Relaxed structures from a DFT study of F2 adsorbed on Ir(111), with a quarter layer of O in fcc hollows (2×2)

They can include metastable forms and reference structures, such as a clean host or a free molecule. Learned potentials proposed many of the starting structures, and made any amorphous part.

A slab (F2Ir64O4), relaxed in r2SCAN+rVV10 with the first 32 atoms held:
70
Lattice="10.8437 0 0 -5.4218 9.3909 0 0 0 25" pbc="T T F"
Ir 0 1.565 5
Ir 2.711 1.565 5
Ir 5.422 1.565 5
Ir 8.133 1.565 5
Ir -1.355 3.913 5
Ir 1.355 3.913 5
Ir 4.066 3.913 5
Ir 6.777 3.913 5
Ir -2.711 6.261 5
Ir 0 6.261 5
Ir 2.711 6.261 5
Ir 5.422 6.261 5
Ir -4.066 8.608 5
Ir -1.355 8.608 5
Ir 1.355 8.608 5
Ir 4.066 8.608 5
Ir 1.355 0.783 7.213
Ir 4.066 0.783 7.213
Ir 6.777 0.783 7.213
Ir 9.488 0.783 7.213
Ir 0 3.13 7.213
Ir 2.711 3.13 7.213
Ir 5.422 3.13 7.213
Ir 8.133 3.13 7.213
Ir -1.355 5.478 7.213
Ir 1.355 5.478 7.213
Ir 4.066 5.478 7.213
Ir 6.777 5.478 7.213
Ir -2.711 7.826 7.213
Ir 0 7.826 7.213
Ir 2.711 7.826 7.213
Ir 5.422 7.826 7.213
Ir 1.363 2.348 9.395
Ir 4.071 2.349 9.374
Ir 6.78 2.347 9.387
Ir -1.349 2.351 9.369
Ir -2.702 4.688 9.368
Ir 0.004 4.722 9.426
Ir 2.719 4.694 9.371
Ir 5.417 4.69 9.378
Ir -4.069 7.045 9.368
Ir -1.358 7.04 9.391
Ir 4.069 7.041 9.39
Ir 1.358 7.054 9.42
Ir -5.412 9.389 9.365
Ir -2.679 9.375 9.427
Ir 0.017 9.383 9.413
Ir 2.705 9.385 9.398
Ir 0.056 1.594 11.627
Ir 2.627 1.615 11.637
Ir 5.49 1.636 11.625
Ir 8.062 1.628 11.623
Ir 1.357 3.818 11.636
Ir -1.361 3.893 11.556
Ir 4.063 3.91 11.559
Ir 6.775 3.856 11.633
Ir -2.734 6.25 11.574
Ir 2.804 6.285 11.625
Ir 5.366 6.288 11.636
Ir 4.088 8.528 11.618
Ir -4.087 8.607 11.557
Ir 1.385 8.622 11.583
Ir -0.112 6.276 11.667
Ir -1.411 8.511 11.664
O 4.069 0.814 12.779
O 9.473 0.78 12.801
O 1.381 5.463 12.778
O 6.755 5.464 12.858
F -0.815 7.325 13.387
F 1.435 8.669 13.508

A slab (F2Ir64O4), relaxed in r2SCAN+rVV10 with the first 32 atoms held:
70
Lattice="10.8437 0 0 -5.4218 9.3909 0 0 0 25" pbc="T T F"
Ir 0 1.565 5
Ir 2.711 1.565 5
Ir 5.422 1.565 5
Ir 8.133 1.565 5
Ir -1.355 3.913 5
Ir 1.355 3.913 5
Ir 4.066 3.913 5
Ir 6.777 3.913 5
Ir -2.711 6.261 5
Ir 0 6.261 5
Ir 2.711 6.261 5
Ir 5.422 6.261 5
Ir -4.066 8.608 5
Ir -1.355 8.608 5
Ir 1.355 8.608 5
Ir 4.066 8.608 5
Ir 1.355 0.783 7.213
Ir 4.066 0.783 7.213
Ir 6.777 0.783 7.213
Ir 9.488 0.783 7.213
Ir 0 3.13 7.213
Ir 2.711 3.13 7.213
Ir 5.422 3.13 7.213
Ir 8.133 3.13 7.213
Ir -1.355 5.478 7.213
Ir 1.355 5.478 7.213
Ir 4.066 5.478 7.213
Ir 6.777 5.478 7.213
Ir -2.711 7.826 7.213
Ir 0 7.826 7.213
Ir 2.711 7.826 7.213
Ir 5.422 7.826 7.213
Ir 1.359 2.342 9.395
Ir 4.096 2.33 9.427
Ir 9.468 2.333 9.426
Ir 6.779 2.353 9.391
Ir -2.7 4.693 9.368
Ir 0.001 4.689 9.369
Ir 2.717 4.689 9.364
Ir 5.419 4.697 9.368
Ir -1.353 7.042 9.387
Ir 4.069 7.042 9.39
Ir -4.064 7.051 9.377
Ir 1.358 7.052 9.398
Ir -5.417 9.386 9.371
Ir -2.71 9.387 9.375
Ir 0.015 9.38 9.412
Ir 2.702 9.384 9.42
Ir 0.082 1.613 11.636
Ir 2.626 1.614 11.638
Ir -1.342 3.928 11.557
Ir 1.358 3.85 11.628
Ir 4.056 3.932 11.556
Ir 6.774 3.94 11.575
Ir -2.663 6.292 11.633
Ir -0.09 6.291 11.623
Ir 2.791 6.282 11.618
Ir 5.369 6.297 11.637
Ir -1.383 8.515 11.626
Ir 4.091 8.516 11.625
Ir -4.066 8.613 11.559
Ir 1.358 8.576 11.583
Ir 5.477 1.663 11.663
Ir 8.063 1.657 11.667
O 4.041 0.765 12.78
O 9.514 0.769 12.778
O 1.35 5.494 12.801
O 6.777 5.507 12.859
F 6.812 1.743 13.388
F 1.339 8.506 13.508

A slab (F2Ir64O4), relaxed in r2SCAN+rVV10 with the first 32 atoms held:
70
Lattice="10.8437 0 0 -5.4218 9.3909 0 0 0 25" pbc="T T F"
Ir 0 1.565 5
Ir 2.711 1.565 5
Ir 5.422 1.565 5
Ir 8.133 1.565 5
Ir -1.355 3.913 5
Ir 1.355 3.913 5
Ir 4.066 3.913 5
Ir 6.777 3.913 5
Ir -2.711 6.261 5
Ir 0 6.261 5
Ir 2.711 6.261 5
Ir 5.422 6.261 5
Ir -4.066 8.608 5
Ir -1.355 8.608 5
Ir 1.355 8.608 5
Ir 4.066 8.608 5
Ir 1.355 0.783 7.213
Ir 4.066 0.783 7.213
Ir 6.777 0.783 7.213
Ir 9.488 0.783 7.213
Ir 0 3.13 7.213
Ir 2.711 3.13 7.213
Ir 5.422 3.13 7.213
Ir 8.133 3.13 7.213
Ir -1.355 5.478 7.213
Ir 1.355 5.478 7.213
Ir 4.066 5.478 7.213
Ir 6.777 5.478 7.213
Ir -2.711 7.826 7.213
Ir 0 7.826 7.213
Ir 2.711 7.826 7.213
Ir 5.422 7.826 7.213
Ir -1.353 2.347 9.375
Ir 1.36 2.342 9.385
Ir 4.072 2.338 9.37
Ir 6.781 2.342 9.386
Ir -2.7 4.689 9.375
Ir -0.001 4.689 9.376
Ir 2.718 4.692 9.37
Ir 5.42 4.692 9.375
Ir -4.066 7.045 9.379
Ir -1.352 7.038 9.389
Ir 4.069 7.043 9.405
Ir 1.36 7.055 9.407
Ir -2.71 9.383 9.372
Ir 0.024 9.377 9.401
Ir 5.412 9.382 9.413
Ir 2.722 9.375 9.451
Ir 0.098 1.622 11.622
Ir 2.65 1.594 11.624
Ir 5.476 1.615 11.625
Ir 8.03 1.644 11.622
Ir 1.363 3.842 11.635
Ir -1.351 3.905 11.556
Ir 4.067 3.887 11.558
Ir 6.772 3.85 11.635
Ir 2.761 6.224 11.602
Ir 5.392 6.236 11.602
Ir -2.658 6.285 11.633
Ir -0.079 6.276 11.628
Ir -1.376 8.519 11.626
Ir -4.054 8.6 11.556
Ir 1.351 8.597 11.602
Ir 4.09 8.47 11.706
O 9.48 0.849 12.719
O 4.074 0.771 12.805
O 1.339 5.468 12.825
O 6.79 5.463 12.845
F 1.316 8.601 13.528
F 4.171 7.84 13.576

A slab (F2Ir64O4), relaxed in r2SCAN+rVV10 with the first 32 atoms held:
70
Lattice="10.8437 0 0 -5.4218 9.3909 0 0 0 25" pbc="T T F"
Ir 0 1.565 5
Ir 2.711 1.565 5
Ir 5.422 1.565 5
Ir 8.133 1.565 5
Ir -1.355 3.913 5
Ir 1.355 3.913 5
Ir 4.066 3.913 5
Ir 6.777 3.913 5
Ir -2.711 6.261 5
Ir 0 6.261 5
Ir 2.711 6.261 5
Ir 5.422 6.261 5
Ir -4.066 8.608 5
Ir -1.355 8.608 5
Ir 1.355 8.608 5
Ir 4.066 8.608 5
Ir 1.355 0.783 7.213
Ir 4.066 0.783 7.213
Ir 6.777 0.783 7.213
Ir 9.488 0.783 7.213
Ir 0 3.13 7.213
Ir 2.711 3.13 7.213
Ir 5.422 3.13 7.213
Ir 8.133 3.13 7.213
Ir -1.355 5.478 7.213
Ir 1.355 5.478 7.213
Ir 4.066 5.478 7.213
Ir 6.777 5.478 7.213
Ir -2.711 7.826 7.213
Ir 0 7.826 7.213
Ir 2.711 7.826 7.213
Ir 5.422 7.826 7.213
Ir 2.713 0.011 9.413
Ir -1.352 2.349 9.375
Ir 1.357 2.346 9.406
Ir 4.052 2.346 9.45
Ir 6.774 2.348 9.388
Ir 0.002 4.691 9.373
Ir 2.728 4.682 9.403
Ir 5.407 4.685 9.407
Ir 8.132 4.694 9.365
Ir -4.065 7.047 9.372
Ir -1.354 7.042 9.39
Ir 1.358 7.045 9.375
Ir 4.065 7.043 9.39
Ir -5.412 9.387 9.375
Ir 0.004 9.389 9.372
Ir 2.707 9.388 9.377
Ir -0.007 1.604 11.602
Ir 5.537 1.608 11.619
Ir 8.079 1.6 11.635
Ir 6.796 3.842 11.622
Ir -1.373 3.924 11.555
Ir 1.299 3.887 11.605
Ir 4.067 3.921 11.6
Ir -2.658 6.295 11.628
Ir -0.065 6.293 11.632
Ir 2.76 6.32 11.628
Ir 5.348 6.323 11.628
Ir -1.353 8.495 11.625
Ir -4.074 8.602 11.554
Ir 1.352 8.608 11.557
Ir 4.062 8.55 11.633
Ir 2.579 1.619 11.709
O 4.123 0.758 12.721
O 9.47 0.778 12.845
O 1.355 5.495 12.826
O 6.762 5.478 12.804
F 4.066 3.948 13.527
F 1.967 1.824 13.577

A slab (F2Ir64O4), relaxed in rev-vdW-DF2 with the first 32 atoms held:
70
Lattice="10.9141 0 0 -5.4571 9.4519 0 0 0 25.1625" pbc="T T F"
Ir 0 1.575 5.032
Ir 2.729 1.575 5.032
Ir 5.457 1.575 5.032
Ir 8.186 1.575 5.032
Ir -1.364 3.938 5.032
Ir 1.364 3.938 5.032
Ir 4.092 3.938 5.032
Ir 6.821 3.938 5.032
Ir -2.729 6.302 5.032
Ir 0 6.302 5.032
Ir 2.729 6.302 5.032
Ir 5.457 6.302 5.032
Ir -4.092 8.664 5.032
Ir -1.364 8.664 5.032
Ir 1.364 8.664 5.032
Ir 4.092 8.664 5.032
Ir 1.364 0.788 7.26
Ir 4.092 0.788 7.26
Ir 6.821 0.788 7.26
Ir 9.55 0.788 7.26
Ir 0 3.15 7.26
Ir 2.729 3.15 7.26
Ir 5.457 3.15 7.26
Ir 8.186 3.15 7.26
Ir -1.364 5.514 7.26
Ir 1.364 5.514 7.26
Ir 4.092 5.514 7.26
Ir 6.821 5.514 7.26
Ir -2.729 7.877 7.26
Ir 0 7.877 7.26
Ir 2.729 7.877 7.26
Ir 5.457 7.877 7.26
Ir -1.361 2.363 9.435
Ir 4.096 2.363 9.435
Ir -2.723 4.724 9.434
Ir 0 4.724 9.435
Ir 2.734 4.724 9.435
Ir 5.457 4.725 9.436
Ir 1.367 2.362 9.456
Ir 6.823 2.361 9.456
Ir -4.093 7.103 9.469
Ir -1.364 7.09 9.455
Ir 1.364 7.103 9.469
Ir 4.093 7.09 9.455
Ir -5.443 9.443 9.461
Ir -2.737 9.444 9.468
Ir 0.014 9.443 9.461
Ir 2.719 9.444 9.468
Ir -1.361 3.935 11.633
Ir 4.097 3.935 11.633
Ir 0.054 1.632 11.702
Ir 2.67 1.632 11.697
Ir 5.511 1.632 11.701
Ir 8.127 1.63 11.695
Ir 1.366 3.883 11.705
Ir 6.822 3.882 11.705
Ir -2.665 6.313 11.697
Ir -0.067 6.319 11.698
Ir 2.793 6.313 11.697
Ir 5.392 6.318 11.697
Ir -1.364 8.584 11.694
Ir 4.092 8.585 11.694
Ir -4.089 8.664 11.684
Ir 1.367 8.664 11.684
O 4.091 0.782 12.883
O 9.549 0.782 12.885
O 1.362 5.521 12.913
O 6.821 5.521 12.913
F -4.104 8.682 13.634
F 1.356 8.68 13.634

A slab (F2Ir64O4), relaxed in vdW-DF2 with the first 32 atoms held:
70
Lattice="11.2731 0 0 -5.6365 9.7628 0 0 0 25.99" pbc="T T F"
Ir 0 1.627 5.198
Ir 2.818 1.627 5.198
Ir 5.637 1.627 5.198
Ir 8.455 1.627 5.198
Ir -1.409 4.068 5.198
Ir 1.409 4.068 5.198
Ir 4.227 4.068 5.198
Ir 7.045 4.068 5.198
Ir -2.818 6.509 5.198
Ir 0 6.509 5.198
Ir 2.818 6.509 5.198
Ir 5.637 6.509 5.198
Ir -4.227 8.949 5.198
Ir -1.409 8.949 5.198
Ir 1.409 8.949 5.198
Ir 4.227 8.949 5.198
Ir 1.409 0.814 7.499
Ir 4.227 0.814 7.499
Ir 7.045 0.814 7.499
Ir 9.864 0.814 7.499
Ir 0 3.254 7.499
Ir 2.818 3.254 7.499
Ir 5.637 3.254 7.499
Ir 8.455 3.254 7.499
Ir -1.409 5.695 7.499
Ir 1.409 5.695 7.499
Ir 4.227 5.695 7.499
Ir 7.045 5.695 7.499
Ir -2.818 8.136 7.499
Ir 0 8.136 7.499
Ir 2.818 8.136 7.499
Ir 5.637 8.136 7.499
Ir -1.407 2.438 9.734
Ir 4.229 2.438 9.734
Ir -2.811 4.88 9.729
Ir -0.002 4.882 9.732
Ir 2.826 4.88 9.73
Ir 5.635 4.883 9.733
Ir 1.408 2.442 9.762
Ir 7.044 2.441 9.762
Ir -4.229 7.34 9.775
Ir -1.411 7.325 9.761
Ir 1.408 7.34 9.775
Ir 4.224 7.325 9.761
Ir -5.62 9.752 9.767
Ir -2.827 9.756 9.776
Ir 0.016 9.752 9.767
Ir 2.808 9.756 9.776
Ir -1.405 4.062 12.005
Ir 4.232 4.062 12.005
Ir 0.101 1.722 12.099
Ir 2.71 1.725 12.093
Ir 5.738 1.722 12.098
Ir 8.347 1.723 12.092
Ir 1.412 3.99 12.106
Ir 7.048 3.989 12.106
Ir -2.723 6.526 12.1
Ir -0.102 6.532 12.103
Ir 2.915 6.526 12.1
Ir 5.536 6.531 12.102
Ir -1.409 8.8 12.092
Ir 4.227 8.801 12.092
Ir -4.223 8.954 12.054
Ir 1.413 8.954 12.054
O 4.225 0.805 13.152
O 9.862 0.805 13.154
O 1.406 5.705 13.259
O 7.044 5.705 13.259
F -4.235 8.977 14.051
F 1.404 8.975 14.051

A slab (F2Ir64O4), relaxed in RPBE with the first 32 atoms held:
70
Lattice="10.9911 0 0 -5.4956 9.5186 0 0 0 25.34" pbc="T T F"
Ir 0 1.586 5.068
Ir 2.748 1.586 5.068
Ir 5.496 1.586 5.068
Ir 8.244 1.586 5.068
Ir -1.373 3.966 5.068
Ir 1.373 3.966 5.068
Ir 4.121 3.966 5.068
Ir 6.869 3.966 5.068
Ir -2.748 6.346 5.068
Ir 0 6.346 5.068
Ir 2.748 6.346 5.068
Ir 5.496 6.346 5.068
Ir -4.121 8.725 5.068
Ir -1.373 8.725 5.068
Ir 1.373 8.725 5.068
Ir 4.121 8.725 5.068
Ir 1.373 0.794 7.311
Ir 4.121 0.794 7.311
Ir 6.869 0.794 7.311
Ir 9.617 0.794 7.311
Ir 0 3.173 7.311
Ir 2.748 3.173 7.311
Ir 5.496 3.173 7.311
Ir 8.244 3.173 7.311
Ir -1.373 5.553 7.311
Ir 1.373 5.553 7.311
Ir 4.121 5.553 7.311
Ir 6.869 5.553 7.311
Ir -2.748 7.932 7.311
Ir 0 7.932 7.311
Ir 2.748 7.932 7.311
Ir 5.496 7.932 7.311
Ir -1.37 2.379 9.498
Ir 1.377 2.378 9.519
Ir 4.125 2.379 9.498
Ir 6.871 2.377 9.519
Ir -2.742 4.757 9.496
Ir -0.001 4.757 9.498
Ir 2.754 4.757 9.497
Ir 5.495 4.758 9.499
Ir -1.373 7.14 9.52
Ir 4.122 7.14 9.52
Ir -4.121 7.154 9.534
Ir 1.374 7.154 9.534
Ir -5.48 9.509 9.527
Ir -2.757 9.51 9.533
Ir 0.016 9.509 9.527
Ir 2.738 9.51 9.533
Ir -1.37 3.963 11.709
Ir 4.125 3.963 11.709
Ir 0.056 1.647 11.782
Ir 2.687 1.647 11.777
Ir 5.552 1.647 11.781
Ir 8.183 1.645 11.775
Ir 1.376 3.91 11.786
Ir 6.87 3.909 11.786
Ir -2.683 6.356 11.778
Ir -0.068 6.362 11.779
Ir 2.814 6.356 11.778
Ir 5.429 6.361 11.778
Ir -1.374 8.642 11.774
Ir 4.121 8.643 11.774
Ir -4.118 8.726 11.774
Ir 1.377 8.726 11.774
O 4.12 0.793 12.969
O 9.616 0.793 12.971
O 1.372 5.556 13.005
O 6.869 5.556 13.005
F -4.13 8.741 13.74
F 1.367 8.739 13.74
